Relaxed structures: I4/mmm In(001) on Pm-3m HoHg(100)

5 cells of In(001) on 4 of HoHg(100), with [2-10] along [010]; the film is strained by −1.0% and −1.0% in the plane and +2.5% along its normal. The learned potential PET-MAD placed the film on the substrate, for up to three pairs of terminations. DFT then relaxed up to 6 Å on each side of the interface, with the rest of the substrate held and the rest of the film rigid, and the same atoms of each slab alone.

The interface (Hg16Ho16In25), relaxed in r2SCAN+rVV10:
57
Lattice="7.32 0 0 0 7.32 0 0 0 38.4" pbc="T T F"
Hg 1.829 1.824 6.729
Hg 5.489 1.824 6.729
Hg 1.829 5.484 6.729
Hg 5.489 5.484 6.729
Ho 0 3.655 8.411
Ho 3.66 3.655 8.411
Ho 0 7.315 8.411
Ho 3.66 7.315 8.411
Hg 1.834 1.836 10.294
Hg 5.494 1.836 10.294
Hg 1.834 5.496 10.294
Hg 5.494 5.496 10.294
Ho 0 0 12.175
Ho 3.66 0 12.175
Ho 0 3.66 12.175
Ho 3.66 3.66 12.175
Hg 1.83 1.83 14.005
Hg 5.49 1.83 14.005
Hg 1.83 5.49 14.005
Hg 5.49 5.49 14.005
Ho 3.667 3.661 15.813
Ho 0.001 7.318 15.815
Ho 3.651 0 15.867
Ho 7.318 3.66 15.88
Hg 1.85 1.843 17.633
Hg 5.478 1.804 17.635
Hg 1.851 5.478 17.636
Hg 5.477 5.514 17.633
Ho 0.028 0.011 19.477
Ho 3.668 3.649 19.504
Ho 7.273 3.664 19.615
Ho 3.639 7.311 19.682
In 5.536 1.744 21.523
In 1.758 1.967 21.526
In 1.756 5.35 21.517
In 5.541 5.577 21.508
In 3.425 7.297 23.157
In 7.08 3.688 23.396
In 1.06 1.196 24.621
In 4.608 2.354 24.625
In 2.212 4.989 24.694
In 5.727 6.111 24.719
In 6.286 1.389 27.183
In 1.894 2.853 27.183
In 4.822 4.317 27.183
In 0.43 5.781 27.183
In 3.358 7.245 27.183
In 1.162 0.649 29.562
In 4.09 2.113 29.562
In 7.018 3.578 29.562
In 2.626 5.042 29.562
In 5.554 6.505 29.562
In 6.287 1.387 31.955
In 1.895 2.851 31.955
In 4.823 4.315 31.955
In 0.431 5.779 31.955
In 3.359 7.243 31.955

The strained slab of I4/mmm In(001) alone (In25), relaxed in r2SCAN+rVV10:
25
Lattice="7.32 0 0 0 7.32 0 0 0 23.04" pbc="T T F"
In 6.318 1.382 6.386
In 1.926 2.846 6.386
In 4.854 4.31 6.386
In 0.462 5.774 6.386
In 3.39 7.238 6.386
In 1.194 0.649 8.889
In 4.122 2.113 8.889
In 7.05 3.577 8.889
In 2.658 5.041 8.889
In 5.586 6.505 8.889
In 6.319 1.383 11.52
In 1.927 2.847 11.52
In 4.855 4.311 11.52
In 0.463 5.775 11.52
In 3.391 7.239 11.52
In 1.196 0.644 13.898
In 4.124 2.108 13.898
In 7.052 3.572 13.898
In 2.66 5.036 13.898
In 5.588 6.5 13.898
In 6.32 1.381 16.292
In 1.928 2.845 16.292
In 4.856 4.309 16.292
In 0.464 5.773 16.292
In 3.392 7.237 16.292

The interface (Hg16Ho16In25), relaxed in r2SCAN+rVV10:
57
Lattice="7.32 0 0 0 7.32 0 0 0 38.4" pbc="T T F"
Ho 0.001 3.655 6.919
Ho 3.661 3.655 6.919
Ho 0.001 7.315 6.919
Ho 3.661 7.315 6.919
Hg 1.831 1.833 8.629
Hg 5.491 1.833 8.629
Hg 1.831 5.493 8.629
Hg 5.491 5.493 8.629
Ho 0.001 3.657 10.618
Ho 3.661 3.657 10.618
Ho 0.001 7.317 10.618
Ho 3.661 7.317 10.618
Hg 1.83 1.83 12.469
Hg 5.49 1.83 12.469
Hg 1.83 5.49 12.469
Hg 5.49 5.49 12.469
Ho 0 0 14.299
Ho 3.66 0 14.299
Ho 0 3.66 14.299
Ho 3.66 3.66 14.299
Hg 1.704 1.95 16.17
Hg 5.611 1.954 16.17
Hg 1.71 5.367 16.169
Hg 5.613 5.37 16.169
Ho 3.661 0.003 17.644
Ho 0 0 17.959
Ho 3.658 3.657 17.956
Ho 7.318 3.659 18.602
Hg 2.064 1.592 19.64
Hg 5.254 1.595 19.643
Hg 2.068 5.725 19.633
Hg 5.25 5.723 19.636
In 7.307 1.477 21.778
In 2.181 3.645 21.764
In 5.143 3.676 21.776
In 0.017 5.836 21.753
In 3.668 7.314 21.898
In 1.545 0.732 24.437
In 4.454 2.133 24.444
In 0.039 3.652 24.399
In 2.969 5.127 24.44
In 5.877 6.561 24.443
In 3.691 0.019 27.082
In 6.618 1.483 27.082
In 2.226 2.947 27.082
In 5.154 4.411 27.082
In 0.762 5.875 27.082
In 1.495 0.744 29.46
In 4.423 2.208 29.46
In 0.031 3.672 29.46
In 2.959 5.136 29.46
In 5.887 6.6 29.46
In 3.691 0.017 31.854
In 6.619 1.481 31.854
In 2.227 2.945 31.854
In 5.155 4.409 31.854
In 0.763 5.873 31.854
